Relaxed point defects in Ta12MoO33 (C2)

Each is one defect in a periodic cell, named by the atoms that it adds and removes. Nearby atoms may have rearranged, and its site needn't be the most stable one. Unless it was free, the lattice is the bulk crystal's, which may come from another functional.

O in place of one Ta atom (Mo3O100Ta35, charge -4, atomic moments summing to 0.9 μB), loosely relaxed in r2SCAN:
138
Lattice="0 11.4629 0 -11.1907 5.7315 -0.001 1.3847 5.7315 14.8555" pbc="T T T"
Mo -0.011 0.935 0.011
Mo -11.183 10.492 -0.002
O -3.408 1.902 0.146
O -3.453 5.72 0.1
O -3.441 9.542 0.093
O -9.667 5.739 0.239
O -9.701 9.549 0.182
O -9.701 13.35 0.158
Ta -3.435 3.813 0.675
Ta -3.493 7.627 0.67
Ta -3.414 11.434 0.673
O -5.217 3.78 1.193
O -5.213 7.641 1.157
O -5.217 11.476 1.174
O -0.304 1.965 1.304
O -0.185 5.798 1.396
O -0.21 9.491 1.423
O -7.156 5.693 1.469
O -7.183 9.571 1.462
O -7.185 13.363 1.475
Ta -7.012 11.442 2.033
Ta -7.028 15.289 2.04
Ta -7.217 7.632 2.09
O -2.627 3.944 2.295
O -2.656 7.646 2.322
O -2.65 11.331 2.312
O -8.863 7.611 2.64
O -8.894 11.48 2.586
O -8.904 15.255 2.585
O -0.042 3.972 3.344
O -0.06 11.339 3.327
O 0.083 7.652 3.416
Ta -10.582 11.464 3.442
Ta -10.595 15.317 3.442
O -6.293 7.646 3.713
O -6.325 11.443 3.703
O -6.336 15.296 3.708
O -1.509 5.797 4.038
O -1.506 9.499 4.048
O -2.341 13.378 3.965
Ta -1.814 3.73 4.189
Ta -2.04 7.646 4.238
Ta -1.83 11.563 4.199
O -3.648 4.108 4.821
O -3.652 11.18 4.835
O -0.204 13.379 4.779
O -3.756 7.646 4.904
O -10.133 7.65 5.205
O -9.943 11.463 5.19
O -9.949 15.311 5.19
O -5.442 13.375 5.416
Ta -5.375 15.308 5.543
O -5.752 5.732 5.576
Ta -5.633 7.645 5.552
O -5.755 9.556 5.583
Ta -5.384 11.446 5.55
O -1.238 3.882 6.036
O -1.192 7.645 6.016
O -1.238 11.413 6.04
O -7.569 7.643 6.23
O -7.393 11.555 6.314
O -7.392 15.2 6.316
Ta -9.069 11.484 6.964
Ta -9.067 15.274 6.962
O -9.643 13.38 7.147
Ta -9.17 19.109 7.066
O -9.646 9.577 7.16
O -9.648 17.181 7.165
O -4.961 7.64 7.424
O -4.828 11.489 7.405
O -4.821 15.262 7.399
O -0.09 5.743 7.748
O -0.094 9.551 7.75
O -0.107 13.379 7.698
Ta -0.609 3.853 7.821
Ta -0.614 7.647 7.804
Ta -0.609 11.44 7.826
O -2.315 7.645 8.527
O -2.283 11.461 8.585
O -2.281 15.296 8.584
O -8.555 11.468 8.858
O -8.556 15.294 8.859
O -8.564 19.112 8.86
Ta -4.203 7.642 9.125
Ta -4.185 11.464 9.173
Ta -4.185 15.285 9.168
O -4.174 9.553 9.36
O -4.155 13.375 9.385
O -4.171 17.196 9.364
O 0.192 7.647 9.688
O 0.21 11.494 9.683
O 0.215 15.261 9.678
O -6.043 7.644 10.019
O -6.035 11.473 10.006
O -6.035 15.288 10.002
Ta -7.766 11.474 10.576
Ta -7.766 15.293 10.575
Ta -7.752 19.11 10.621
O -8.26 9.555 10.842
O -8.264 13.383 10.843
O -8.259 17.206 10.845
O -3.431 7.641 11.124
O -3.427 11.45 11.13
O -3.415 15.288 11.125
Ta 0.773 7.661 11.43
O -9.889 11.467 11.411
Ta 0.755 11.479 11.431
O -9.889 15.3 11.421
Ta 0.773 15.302 11.421
O -9.879 19.112 11.452
O -0.89 7.644 12.248
O -0.883 15.285 12.244
O -0.897 11.456 12.25
O -7.187 11.46 12.531
O -7.171 15.284 12.53
O -7.163 19.109 12.532
Ta -2.797 7.634 12.8
Ta -2.837 11.451 12.829
Ta -2.799 15.281 12.814
O -2.621 9.539 13.323
O -2.62 13.366 13.313
O -2.614 17.192 13.313
O -9.598 13.363 13.374
O -9.567 17.181 13.387
O -9.571 21.038 13.387
O -4.619 11.449 13.62
O -4.596 15.287 13.61
O -4.589 19.096 13.629
Ta -6.419 11.445 14.21
Ta -6.368 15.26 14.192
Ta -6.357 19.084 14.201
O -0.106 9.595 14.615
O -0.085 13.362 14.593
O -0.111 17.156 14.649
O -6.364 13.367 14.7
O -6.37 17.185 14.688
O -6.375 20.996 14.695
Mo -9.803 20.022 14.819

O in place of one Mo atom (Mo2O100Ta36, charge -2), loosely relaxed in r2SCAN:
138
Lattice="0 11.4629 0 -11.1907 5.7315 -0.001 1.3847 5.7315 14.8555" pbc="T T T"
Mo -11.063 14.628 0.039
O -9.625 5.075 0.124
O -3.374 5.746 0.144
O -3.342 9.578 0.141
O -3.521 1.898 0.186
O -9.678 13.558 0.225
O -0.358 0.992 0.251
O -9.623 9.443 0.32
Ta -3.416 3.821 0.675
Ta -3.301 7.642 0.682
Ta -3.482 11.462 0.694
O -5.132 7.648 1.219
O -5.224 11.4 1.245
O -0.644 1.63 1.34
O -5.185 3.838 1.268
O -0.143 5.543 1.303
O -7.184 5.686 1.536
O -7.167 9.502 1.519
O -7.162 13.314 1.513
O -0.322 9.691 1.572
Ta -6.922 7.588 1.991
Ta -6.978 15.242 2.022
Ta -7.037 11.406 2.053
O -2.636 3.83 2.342
O -2.589 7.634 2.346
O -2.633 11.437 2.323
O -8.92 7.59 2.523
O -8.929 11.442 2.564
O -8.899 15.218 2.608
O 0.094 3.775 3.337
O 0.097 7.627 3.373
Ta -10.592 11.447 3.381
O 0.123 11.48 3.45
Ta -10.56 15.283 3.406
Ta -10.495 7.628 3.459
O -6.391 7.616 3.714
O -6.405 11.44 3.733
O -6.361 15.248 3.718
O -1.497 5.712 3.989
O -1.503 13.366 3.972
O -1.513 9.552 4.052
Ta -2.013 3.802 4.25
Ta -2.014 11.453 4.264
Ta -1.966 7.633 4.364
O -3.744 11.461 4.845
O -3.73 7.622 4.874
O -3.727 15.263 4.876
O -9.987 11.437 5.118
O -9.899 7.683 5.156
O -10.008 15.292 5.175
O -5.626 5.721 5.461
O -5.622 9.543 5.465
O -5.615 13.362 5.48
Ta -5.58 7.633 5.646
Ta -5.595 15.275 5.648
Ta -5.591 11.453 5.676
O -1.178 3.826 5.967
O -1.182 7.634 6.031
O -1.212 11.512 5.985
O -7.458 7.641 6.343
O -7.484 11.471 6.306
O -7.486 15.281 6.273
Ta -9.179 11.481 7.007
Ta -9.175 15.306 6.988
O -9.676 9.57 7.12
O -9.686 13.395 7.131
O -9.681 17.224 7.115
Ta -9.141 19.126 7.067
O -4.922 7.637 7.435
O -4.915 11.457 7.438
O -4.933 15.3 7.437
O -0.116 5.75 7.704
O -0.115 9.591 7.71
O -0.114 13.404 7.672
Ta -0.645 3.846 7.826
Ta -0.645 11.487 7.843
Ta -0.571 7.669 8.024
O -2.346 7.669 8.526
O -2.353 11.473 8.505
O -2.344 15.31 8.514
O -8.616 11.489 8.834
O -8.552 15.334 8.807
O -8.589 19.132 8.874
Ta -4.202 7.659 9.202
Ta -4.214 11.478 9.239
Ta -4.231 15.304 9.213
O -4.183 9.569 9.382
O -4.162 13.396 9.367
O -4.166 17.214 9.394
O 0.129 11.581 9.649
O 0.185 15.311 9.629
O 0.151 7.711 9.734
O -6.062 7.679 10.028
O -6.086 11.503 9.965
O -6.074 15.321 9.995
Ta -7.802 11.516 10.597
Ta -7.816 15.342 10.571
Ta -7.78 19.149 10.64
O -8.305 9.593 10.816
O -8.277 13.426 10.82
O -8.257 17.249 10.842
O -3.413 7.67 11.135
O -3.477 11.485 11.146
O -3.492 15.292 11.165
O -9.934 15.378 11.218
O -9.904 11.531 11.443
Ta 0.679 11.515 11.428
Ta 0.731 15.343 11.405
O -9.926 19.144 11.431
Ta 0.837 7.719 11.68
O -0.941 15.308 12.192
O -0.909 7.574 12.321
O -0.936 11.443 12.257
O -7.203 11.486 12.489
O -7.162 15.296 12.526
O -7.202 19.142 12.559
Ta -2.799 7.643 12.829
Ta -2.829 15.275 12.843
Ta -2.973 11.471 12.897
O -9.644 13.988 13.302
O -9.676 21.076 13.276
O -2.661 9.533 13.379
O -2.584 13.385 13.364
O -9.583 17.029 13.352
O -2.568 17.174 13.395
O -4.595 18.925 13.599
O -4.642 11.447 13.667
O -4.592 15.258 13.705
Ta -6.41 15.212 14.195
Ta -6.351 19.053 14.199
Ta -6.658 11.372 14.267
O 0.035 17.469 14.62
O -0.179 9.435 14.726
O -6.415 13.301 14.73
Mo -9.768 15.963 14.741
O -6.424 17.143 14.735
O -6.123 20.918 14.689
O 0.075 13.57 14.759

O in place of one Mo atom (Mo2O100Ta36, charge -4), loosely relaxed in r2SCAN:
138
Lattice="0 11.4629 0 -11.1907 5.7315 -0.001 1.3847 5.7315 14.8555" pbc="T T T"
Mo -0.013 4.746 0.014
O -3.348 1.857 0.137
O -3.35 5.714 0.148
O -9.85 13.843 0.066
O -9.738 9.522 0.198
O -3.68 9.491 0.177
Ta -3.131 11.385 0.602
Ta -3.37 3.769 0.667
Ta -3.417 7.623 0.717
O -5.159 3.801 1.203
O -5.208 7.532 1.237
O -5.119 11.472 1.187
O -7.194 5.729 1.51
O -0.214 5.741 1.455
O -7.147 9.561 1.46
O -7.205 13.396 1.498
O -0.448 2.023 1.662
O -0.183 9.614 1.69
Ta -6.824 11.489 1.948
Ta -7.017 7.646 2.029
Ta -6.968 15.298 2.014
O -2.604 3.841 2.33
O -2.624 7.673 2.363
O -2.588 11.425 2.366
O -8.898 7.645 2.5
O -8.852 11.459 2.591
O -8.847 15.31 2.672
Ta -10.683 7.666 3.121
Ta -10.492 11.493 3.399
O 0.116 3.889 3.502
O 0.128 7.656 3.482
Ta -10.522 15.319 3.473
O 0.121 11.472 3.568
O -6.374 7.67 3.719
O -6.312 11.479 3.689
O -6.311 15.287 3.699
O -1.515 5.761 4.018
O -1.497 9.554 4.1
O -1.566 13.394 4.122
Ta -1.982 3.853 4.275
Ta -1.993 11.478 4.278
Ta -1.968 7.653 4.36
O -3.728 7.645 4.884
O -3.73 11.465 4.864
O -3.725 15.325 4.866
O -9.991 7.68 5.142
O -9.956 11.519 5.18
O -9.965 15.234 5.255
O -5.643 5.738 5.467
O -5.624 9.559 5.479
O -5.622 13.386 5.48
Ta -5.585 11.468 5.623
Ta -5.574 15.295 5.646
Ta -5.597 7.648 5.651
O -1.214 3.88 6.016
O -1.209 7.62 6.085
O -1.242 11.423 6.052
O -7.459 7.646 6.306
O -7.464 11.467 6.28
O -7.453 15.29 6.347
Ta -9.243 19.106 6.812
Ta -9.168 11.461 6.979
Ta -9.159 15.284 7.036
O -9.689 9.566 7.135
O -9.7 17.182 7.138
O -9.675 13.372 7.205
O -4.892 7.63 7.435
O -4.881 11.458 7.411
O -4.899 15.291 7.435
O -0.144 13.362 7.679
O -0.101 5.729 7.768
O -0.115 9.545 7.759
Ta -0.638 3.82 7.853
Ta -0.634 11.457 7.854
Ta -0.597 7.639 7.996
O -2.344 15.283 8.548
O -2.337 7.624 8.586
O -2.325 11.461 8.574
O -8.531 11.472 8.79
O -8.617 19.059 8.801
O -8.617 15.305 8.89
Ta -4.232 7.629 9.223
Ta -4.221 11.449 9.198
Ta -4.219 15.273 9.221
O -4.168 9.539 9.387
O -4.174 13.361 9.38
O -4.169 17.179 9.402
O 0.167 15.179 9.62
O 0.162 11.43 9.71
O 0.14 7.661 9.784
O -6.068 11.444 9.946
O -6.079 7.611 9.983
O -6.078 15.275 10.011
Ta -7.808 11.445 10.544
Ta -7.856 19.084 10.479
Ta -7.808 15.259 10.613
O -8.286 9.537 10.743
O -8.266 13.361 10.802
O -8.316 17.172 10.863
O -3.463 7.624 11.176
O -9.952 11.431 11.183
O -3.454 11.439 11.154
O -3.487 15.25 11.161
Ta 0.728 15.288 11.402
O -9.923 19.084 11.395
Ta 0.742 11.454 11.455
O -9.909 15.257 11.522
Ta 0.755 7.598 11.625
O -0.954 15.28 12.193
O -0.927 7.612 12.35
O -0.908 11.449 12.291
O -7.088 11.452 12.432
O -7.223 15.284 12.547
O -7.223 19.111 12.496
Ta -2.832 15.255 12.85
Ta -2.932 7.609 12.901
Ta -2.851 11.438 12.855
O -9.532 21.147 13.128
O -9.366 12.966 13.23
O -2.62 13.351 13.344
O -2.63 17.166 13.35
O -2.64 9.526 13.38
O -9.591 17.222 13.449
O -4.665 15.311 13.602
O -4.593 11.484 13.68
O -4.701 19.121 13.668
Ta -6.455 11.47 14.151
Ta -6.419 15.28 14.202
Ta -6.591 19.14 14.194
O -0.088 9.538 14.578
O -9.272 12.527 14.604
O -6.389 13.372 14.69
O -0.095 13.717 14.689
O -0.135 16.482 14.74
O -6.487 17.231 14.714
O -6.333 21.065 14.712
O -8.407 11.346 14.824
Mo 1.197 14.922 14.81

O in place of one Mo atom (Mo2O100Ta36, charge -6), loosely relaxed in r2SCAN:
138
Lattice="0 11.4629 0 -11.1907 5.7315 -0.001 1.3847 5.7315 14.8555" pbc="T T T"
Mo -0.033 4.839 0.029
Mo -11.1 15.127 0.043
O -3.34 1.893 0.133
O -3.35 5.75 0.128
O -9.799 13.806 0.137
O -3.659 9.543 0.164
O -9.805 16.504 0.174
O -9.74 9.662 0.279
Ta -3.378 3.799 0.645
Ta -3.065 11.403 0.571
Ta -3.167 7.678 0.661
O -5.146 3.833 1.23
O -5.103 11.525 1.21
O -5.076 7.587 1.277
O -0.298 1.873 1.545
O -7.226 5.736 1.49
O -0.261 5.819 1.474
O -7.12 9.579 1.482
O -7.195 13.406 1.508
O -0.347 9.506 1.805
Ta -6.797 11.491 1.93
Ta -6.84 7.65 1.968
Ta -6.984 15.314 1.973
O -2.586 3.848 2.306
O -2.561 7.664 2.396
O -2.592 11.395 2.373
O -8.807 7.657 2.496
O -8.861 11.48 2.602
O -8.859 15.297 2.678
Ta -10.594 7.639 3.044
O 0.117 3.856 3.42
Ta -10.49 11.474 3.41
Ta -10.531 15.304 3.474
O 0.141 7.63 3.555
O 0.14 11.454 3.56
O -6.307 7.651 3.73
O -6.325 11.46 3.703
O -6.327 15.317 3.684
O -1.513 5.73 4.041
O -1.557 13.378 4.05
Ta -1.977 3.818 4.24
O -1.516 9.546 4.185
Ta -1.99 11.472 4.26
Ta -1.962 7.635 4.375
O -3.724 15.285 4.845
O -3.72 7.623 4.908
O -3.728 11.488 4.878
O -9.989 7.654 5.127
O -9.957 11.444 5.192
O -9.984 15.223 5.271
O -5.63 5.728 5.499
O -5.609 9.558 5.504
O -5.66 13.381 5.469
Ta -5.606 7.644 5.63
Ta -5.589 11.466 5.614
Ta -5.581 15.288 5.616
O -1.205 3.831 5.987
O -1.247 11.462 6.049
O -1.215 7.584 6.115
O -7.465 7.639 6.296
O -7.467 11.45 6.312
O -7.461 15.291 6.347
Ta -9.254 19.089 6.802
Ta -9.175 11.442 7
Ta -9.17 15.27 7.032
O -9.7 9.54 7.142
O -9.717 17.165 7.14
O -9.679 13.351 7.19
O -4.896 7.634 7.441
O -4.91 11.479 7.425
O -4.915 15.268 7.42
O -0.141 9.531 7.745
O -0.15 13.349 7.69
Ta -0.662 3.803 7.834
O -0.123 5.711 7.763
Ta -0.653 11.444 7.855
Ta -0.603 7.625 8.016
O -2.378 15.27 8.514
O -2.337 7.62 8.626
O -2.357 11.459 8.564
O -8.59 11.454 8.822
O -8.608 19.013 8.781
O -8.649 15.266 8.896
Ta -4.261 7.631 9.228
Ta -4.242 11.454 9.215
Ta -4.251 15.274 9.216
O -4.193 9.542 9.383
O -4.202 13.366 9.391
O -4.187 17.178 9.388
O 0.116 15.192 9.6
O 0.114 11.394 9.698
O 0.199 7.667 9.777
O -6.101 7.605 9.996
O -6.103 11.439 9.969
O -6.116 15.283 9.991
Ta -7.893 19.06 10.483
Ta -7.836 11.402 10.584
Ta -7.842 15.26 10.626
O -8.368 9.496 10.678
O -8.351 17.163 10.848
O -8.238 13.334 10.853
O -3.471 7.636 11.172
O -3.527 11.455 11.17
O -3.53 15.267 11.161
O -9.996 11.405 11.253
O -10.001 19.054 11.338
Ta 0.65 15.252 11.398
Ta 0.635 11.436 11.474
O -9.937 15.263 11.516
Ta 0.763 7.585 11.649
O -1.02 15.273 12.184
O -1.006 11.445 12.268
O -0.935 7.626 12.353
O -7.224 11.153 12.454
O -7.226 15.374 12.536
O -7.243 19.127 12.504
Ta -2.93 7.627 12.9
Ta -3.068 11.473 12.93
Ta -2.91 15.277 12.876
O -9.601 20.977 13.092
O -9.421 13.092 13.276
O -2.695 9.551 13.403
O -2.697 13.378 13.353
O -2.607 17.187 13.352
O -9.643 17.276 13.433
O -4.792 11.488 13.629
O -4.713 15.398 13.601
O -4.679 19.069 13.656
O -8.137 13.144 13.852
Ta -6.806 11.547 14.219
Ta -6.481 15.255 14.221
Ta -6.566 19.162 14.199
O -0.071 9.573 14.613
O -6.46 17.229 14.746
O -6.256 21.035 14.696
O -6.139 13.4 14.766
O -0.059 13.844 14.758
O -0.051 16.62 14.759

O in place of one Mo atom (Mo2O100Ta36, charge -3, atomic moments summing to 0.9 μB), loosely relaxed in r2SCAN:
138
Lattice="0 11.4629 0 -11.1907 5.7315 -0.001 1.3847 5.7315 14.8555" pbc="T T T"
Mo -11.016 14.691 0.041
O -9.618 4.967 0.081
O -3.388 5.762 0.139
O -3.357 9.591 0.141
O -3.551 1.917 0.185
O -9.67 13.571 0.211
O -9.59 9.413 0.31
O -0.316 0.929 0.539
Ta -3.413 3.826 0.677
Ta -3.263 7.655 0.669
Ta -3.424 11.479 0.694
O -5.121 7.645 1.207
O -5.201 11.411 1.226
O -5.186 3.867 1.281
O -0.117 5.446 1.284
O -0.665 1.772 1.533
O -7.202 5.673 1.521
O -7.152 9.492 1.51
O -7.157 13.31 1.506
O -0.304 9.686 1.606
Ta -6.897 7.576 1.967
Ta -6.997 11.399 2.03
Ta -6.974 15.229 2.015
O -2.631 3.833 2.342
O -2.589 7.635 2.348
O -2.656 11.441 2.362
O -8.916 7.578 2.513
O -8.907 11.429 2.554
O -8.894 15.215 2.618
Ta -10.581 11.43 3.342
O 0.086 3.768 3.371
Ta -10.512 7.612 3.401
O 0.1 7.609 3.367
Ta -10.559 15.271 3.41
O 0.121 11.459 3.491
O -6.381 7.599 3.698
O -6.381 11.437 3.721
O -6.359 15.236 3.716
O -1.494 5.709 3.978
O -1.536 13.359 4.042
O -1.512 9.537 4.06
Ta -2.013 3.797 4.255
Ta -2.013 11.442 4.283
Ta -1.958 7.62 4.371
O -3.731 7.612 4.869
O -3.741 11.436 4.881
O -3.735 15.275 4.87
O -9.924 7.67 5.135
O -9.984 11.436 5.099
O -10.011 15.263 5.188
O -5.637 5.716 5.466
O -5.639 9.537 5.461
O -5.613 13.356 5.48
Ta -5.577 7.628 5.636
Ta -5.596 15.27 5.644
Ta -5.593 11.448 5.673
O -1.195 3.859 5.978
O -1.186 7.628 6.039
O -1.209 11.476 6.003
O -7.465 7.636 6.319
O -7.491 11.472 6.291
O -7.487 15.276 6.266
Ta -9.192 11.48 6.98
Ta -9.177 15.303 6.984
Ta -9.159 19.123 7.013
O -9.683 9.57 7.106
O -9.69 13.392 7.136
O -9.686 17.218 7.114
O -4.919 7.643 7.425
O -4.937 11.453 7.445
O -4.931 15.294 7.435
O -0.113 5.75 7.706
O -0.108 9.59 7.737
O -0.13 13.404 7.655
Ta -0.649 3.846 7.829
Ta -0.65 11.486 7.855
Ta -0.564 7.667 8.049
O -2.348 7.675 8.534
O -2.364 11.471 8.506
O -2.345 15.313 8.527
O -8.614 11.496 8.818
O -8.535 15.325 8.798
O -8.6 19.135 8.842
Ta -4.204 7.663 9.201
Ta -4.224 11.482 9.242
Ta -4.234 15.307 9.215
O -4.192 9.574 9.387
O -4.166 13.399 9.368
O -4.175 17.218 9.383
O 0.192 15.316 9.619
O 0.152 7.695 9.747
O 0.114 11.614 9.652
O -6.074 7.687 10.002
O -6.092 11.518 9.972
O -6.076 15.327 9.992
Ta -7.818 11.527 10.584
Ta -7.82 15.354 10.567
Ta -7.798 19.16 10.601
O -8.31 9.604 10.795
O -8.281 13.437 10.835
O -8.26 17.256 10.829
O -3.429 7.669 11.13
O -3.477 11.493 11.145
O -3.498 15.307 11.166
O -9.945 15.398 11.168
Ta 0.677 11.526 11.43
Ta 0.728 15.362 11.403
O -9.924 19.151 11.415
O -9.904 11.547 11.455
Ta 0.857 7.756 11.724
O -0.945 15.318 12.177
O -0.918 7.638 12.302
O -0.94 11.446 12.256
O -7.208 11.475 12.484
O -7.153 15.299 12.517
O -7.198 19.141 12.534
Ta -2.792 7.653 12.821
Ta -2.832 15.291 12.847
Ta -2.977 11.482 12.898
O -9.675 21.055 13.243
O -9.663 14.08 13.313
O -9.578 17 13.342
O -2.696 9.546 13.375
O -2.576 13.396 13.354
O -2.539 17.188 13.382
O -4.597 18.899 13.577
O -4.658 11.458 13.652
O -4.585 15.257 13.705
Ta -6.413 15.199 14.191
Ta -6.348 19.04 14.172
Ta -6.658 11.341 14.257
O -0.238 9.486 14.662
O -6.413 13.28 14.718
Mo -9.766 15.876 14.686
O -6.415 17.135 14.728
O -6.082 20.899 14.67
O 0.089 13.63 14.782
O 0.036 17.467 14.806

O in place of one Mo atom (Mo2O100Ta36, charge -5, atomic moments summing to 0.9 μB), loosely relaxed in r2SCAN:
138
Lattice="0 11.4629 0 -11.1907 5.7315 -0.001 1.3847 5.7315 14.8555" pbc="T T T"
Mo -0.015 4.809 0.019
Mo -11.181 15.102 0.036
O -3.334 1.887 0.123
O -3.348 5.743 0.121
O -9.807 13.823 0.123
O -3.654 9.543 0.158
O -9.739 9.589 0.214
O -9.8 16.527 0.196
Ta -3.367 3.792 0.646
Ta -3.244 7.673 0.63
Ta -3.084 11.41 0.589
O -5.134 3.826 1.234
O -5.108 7.582 1.229
O -5.099 11.515 1.21
O -0.271 1.89 1.54
O -7.217 5.734 1.496
O -0.222 5.786 1.466
O -7.112 9.579 1.479
O -7.187 13.404 1.52
O -0.312 9.515 1.809
Ta -6.881 7.649 1.98
Ta -6.793 11.498 1.955
Ta -6.964 15.305 1.992
O -2.574 3.841 2.304
O -2.576 7.668 2.351
O -2.589 11.414 2.378
O -8.806 7.662 2.535
O -8.845 11.469 2.608
O -8.84 15.3 2.691
Ta -10.607 7.643 3.064
O 0.123 3.861 3.436
Ta -10.478 11.477 3.418
O 0.148 7.634 3.537
Ta -10.507 15.308 3.492
O 0.145 11.456 3.569
O -6.295 7.652 3.71
O -6.309 11.47 3.713
O -6.311 15.309 3.695
O -1.515 5.738 4.015
O -1.542 13.383 4.051
Ta -1.971 3.824 4.247
O -1.519 9.548 4.167
Ta -1.993 7.642 4.281
Ta -1.982 11.477 4.274
O -3.716 15.288 4.849
O -3.723 7.627 4.877
O -3.719 11.494 4.886
O -9.999 7.658 5.147
O -9.947 11.455 5.199
O -9.972 15.227 5.285
O -5.628 5.732 5.489
O -5.606 9.559 5.495
O -5.652 13.384 5.483
Ta -5.61 7.647 5.637
Ta -5.575 11.469 5.639
Ta -5.573 15.29 5.628
O -1.198 3.845 5.993
O -1.221 7.587 6.046
O -1.237 11.469 6.057
O -7.466 7.645 6.288
O -7.458 11.451 6.327
O -7.451 15.296 6.371
Ta -9.251 19.095 6.812
Ta -9.165 11.449 7.012
Ta -9.159 15.274 7.056
O -9.689 9.55 7.156
O -9.688 13.357 7.184
O -9.703 17.168 7.16
O -4.899 7.632 7.434
O -4.896 11.474 7.436
O -4.9 15.281 7.425
O -0.127 5.723 7.749
O -0.147 9.534 7.725
O -0.142 13.355 7.717
Ta -0.655 3.809 7.841
Ta -0.653 7.628 7.872
Ta -0.646 11.447 7.868
O -2.365 15.275 8.527
O -2.352 7.622 8.569
O -2.345 11.457 8.582
O -8.588 11.493 8.84
O -8.606 19.025 8.794
O -8.657 15.243 8.927
Ta -4.258 7.632 9.224
Ta -4.232 11.456 9.234
Ta -4.241 15.276 9.217
O -4.198 9.542 9.385
O -4.183 13.369 9.39
O -4.186 17.181 9.396
O 0.142 15.243 9.609
O 0.141 7.697 9.711
O 0.137 11.364 9.711
O -6.097 7.602 9.995
O -6.102 11.47 9.971
O -6.11 15.265 9.997
Ta -7.881 19.064 10.488
Ta -7.827 11.42 10.596
Ta -7.825 15.263 10.649
O -8.347 9.515 10.692
O -8.29 13.346 10.917
O -8.336 17.159 10.86
O -3.467 7.639 11.164
O -3.536 11.449 11.18
O -3.517 15.271 11.162
O -9.985 11.446 11.262
O -9.994 19.064 11.346
Ta 0.688 15.263 11.403
Ta 0.678 7.62 11.48
Ta 0.643 11.446 11.489
O -9.932 15.247 11.58
O -0.987 15.271 12.187
O -0.942 7.634 12.312
O -0.996 11.451 12.271
O -7.185 11.208 12.474
O -7.247 19.133 12.506
O -7.188 15.357 12.555
Ta -2.959 7.625 12.902
Ta -3.073 11.463 12.941
Ta -2.861 15.28 12.856
O -9.566 21.037 13.093
O -2.6 17.187 13.343
O -2.694 9.542 13.402
O -9.611 12.816 13.404
O -2.665 13.376 13.354
O -9.626 17.274 13.439
O -4.666 15.363 13.622
O -4.765 11.499 13.673
O -8.32 13.05 13.652
O -4.694 19.059 13.653
Ta -6.417 15.299 14.234
Ta -6.598 19.168 14.209
Ta -6.821 11.485 14.279
O -0.066 9.564 14.595
O -0.057 13.854 14.743
O -6.234 21.028 14.703
O -6.307 13.398 14.759
O -0.065 16.589 14.777
O -6.469 17.24 14.755
